Relaxed crystal structures

Y5FeNi (Cc), relaxed in r2SCAN:
{"group": "Cc", "cell": {"a": 15.973, "b": 6.49, "c": 7.067, "beta": 96.62}, "sites": [["Y", "4a", 0, 0.0712, 0.25], ["Y", "4a", 0.0872, 0.3903, 0.9106], ["Y", "4a", 0.9012, 0.6219, 0.076], ["Y", "4a", 0.2158, 0.0692, 0.3153], ["Y", "4a", 0.7786, 0.9358, 0.6842], ["Ni", "4a", 0.1073, 0.2104, 0.5694], ["Fe", "4a", 0.8912, 0.7861, 0.4302]]}

Y2Mn3Ni (R-3m), relaxed in r2SCAN:
{"group": "R-3m", "cell": {"a": 5.38, "c": 13.307}, "sites": [["Y", "6c", 0, 0, 0.3736], ["Mn", "9d", 0.5, 0, 0.5], ["Ni", "3a", 0, 0, 0]]}

Y2Mn3Ni (R-3m), relaxed in LDA:
{"group": "R-3m", "cell": {"a": 4.765, "c": 13.206}, "sites": [["Y", "6c", 0, 0, 0.3779], ["Mn", "9d", 0.5, 0, 0.5], ["Ni", "3a", 0, 0, 0]]}

Y2Mn3Ni (R-3m), no spin, relaxed in r2SCAN:
{"group": "R-3m", "cell": {"a": 4.848, "c": 13.548}, "sites": [["Y", "6c", 0, 0, 0.3785], ["Mn", "9d", 0.5, 0, 0.5], ["Ni", "3a", 0, 0, 0]]}

Y6Co3Ni (Pmn21), relaxed in r2SCAN:
{"group": "Pmn2_1", "cell": {"a": 3.955, "b": 9.526, "c": 12.282}, "sites": [["Y", "2a", 0, 0.9534, 0.128], ["Y", "2a", 0, 0.5625, 0.8857], ["Y", "2a", 0, 0.1189, 0.3925], ["Y", "2a", 0, 0.3737, 0.6254], ["Y", "2a", 0, 0.3221, 0.1453], ["Y", "2a", 0, 0.1853, 0.8709], ["Co", "2a", 0, 0.5943, 0.288], ["Ni", "2a", 0, 0.8859, 0.7345], ["Co", "2a", 0, 0.6375, 0.4706], ["Co", "2a", 0, 0.8604, 0.5347]]}

Y6Fe3Ni (P-6m2), relaxed in r2SCAN:
{"group": "P-6m2", "cell": {"a": 3.843, "c": 19.929}, "sites": [["Y", "2g", 0, 0, 0.0982], ["Y", "2h", "1/3", "2/3", 0.2525], ["Y", "2g", 0, 0, 0.4012], ["Fe", "1c", "1/3", "2/3", 0], ["Fe", "1e", "2/3", "1/3", 0], ["Fe", "1d", "1/3", "2/3", 0.5], ["Ni", "1f", "2/3", "1/3", 0.5]]}

Y5Fe2Ni (P3m1), relaxed in r2SCAN:
{"group": "P3m1", "cell": {"a": 3.846, "c": 16.317}, "sites": [["Fe", "1b", "1/3", "2/3", 0], ["Fe", "1c", "2/3", "1/3", 0], ["Y", "1a", 0, 0, 0.1187], ["Y", "1b", "1/3", "2/3", 0.3164], ["Ni", "1a", 0, 0, 0.41], ["Y", "1c", "2/3", "1/3", 0.5058], ["Y", "1b", "1/3", "2/3", 0.6922], ["Y", "1a", 0, 0, 0.8797]]}

Y2V3Ni (C2), relaxed in r2SCAN:
{"group": "C2", "cell": {"a": 8.932, "b": 5.587, "c": 5.574, "beta": 124.99}, "sites": [["Y", "4c", 0.1298, 0, 0.3733], ["V", "2a", 0, 0.5289, 0], ["V", "4c", 0.2287, 0.2799, 0.9672], ["Ni", "2b", 0, 0.5169, 0.5]]}

Y2V3Ni (C2), no spin, relaxed in r2SCAN:
{"group": "C2", "cell": {"a": 8.99, "b": 5.102, "c": 5.518, "beta": 122.41}, "sites": [["Y", "4c", 0.1244, 0, 0.3761], ["V", "2a", 0, 0.5023, 0], ["V", "4c", 0.2282, 0.3039, 0.9697], ["Ni", "2b", 0, 0.5017, 0.5]]}

Y2Ti3Ni (R-3m), relaxed in r2SCAN:
{"group": "R-3m", "cell": {"a": 5.78, "c": 12.56}, "sites": [["Y", "6c", 0, 0, 0.3738], ["Ti", "9d", 0.5, 0, 0.5], ["Ni", "3a", 0, 0, 0]]}

YVNi (P4/nmm), relaxed in r2SCAN:
{"group": "P4/nmm", "origin": 2, "cell": {"a": 4.238, "c": 6.174}, "sites": [["V", "2a", 0.75, 0.25, 0], ["Ni", "2c", 0.25, 0.25, 0.1772], ["Y", "2c", 0.25, 0.25, 0.6345]]}

YTiNi (P4/nmm), relaxed in r2SCAN:
{"group": "P4/nmm", "origin": 2, "cell": {"a": 4.315, "c": 6.238}, "sites": [["Ti", "2a", 0.75, 0.25, 0], ["Ni", "2c", 0.25, 0.25, 0.1855], ["Y", "2c", 0.25, 0.25, 0.627]]}

YVNi (P-4m2), relaxed in r2SCAN:
{"group": "P-4m2", "cell": {"a": 5.268, "c": 7.491}, "sites": [["Y", "1b", 0.5, 0.5, 0], ["Y", "1d", 0, 0, 0.5], ["Y", "2g", 0, 0.5, 0.281], ["V", "4j", 0.2458, 0, 0.1314], ["Ni", "4k", 0.2615, 0.5, 0.6284]]}

Y3V4Ni2 (Fddd), relaxed in r2SCAN:
{"group": "Fddd", "origin": 2, "cell": {"a": 7.542, "b": 8.035, "c": 21.848}, "sites": [["Y", "8a", 0.125, 0.125, 0.125], ["Y", "16g", 0.125, 0.125, 0.4589], ["V", "32h", 0.0006, 0.2516, 0.5826], ["Ni", "16c", 0, 0, 0]]}

Y4V5Ni3 (R-3m), relaxed in r2SCAN:
{"group": "R-3m", "cell": {"a": 5.423, "c": 25.768}, "sites": [["Y", "6c", 0, 0, 0.0573], ["Y", "6c", 0, 0, 0.4287], ["V", "9d", 0.5, 0, 0.5], ["V", "6c", 0, 0, 0.2548], ["Ni", "9e", 0.5, 0, 0]]}
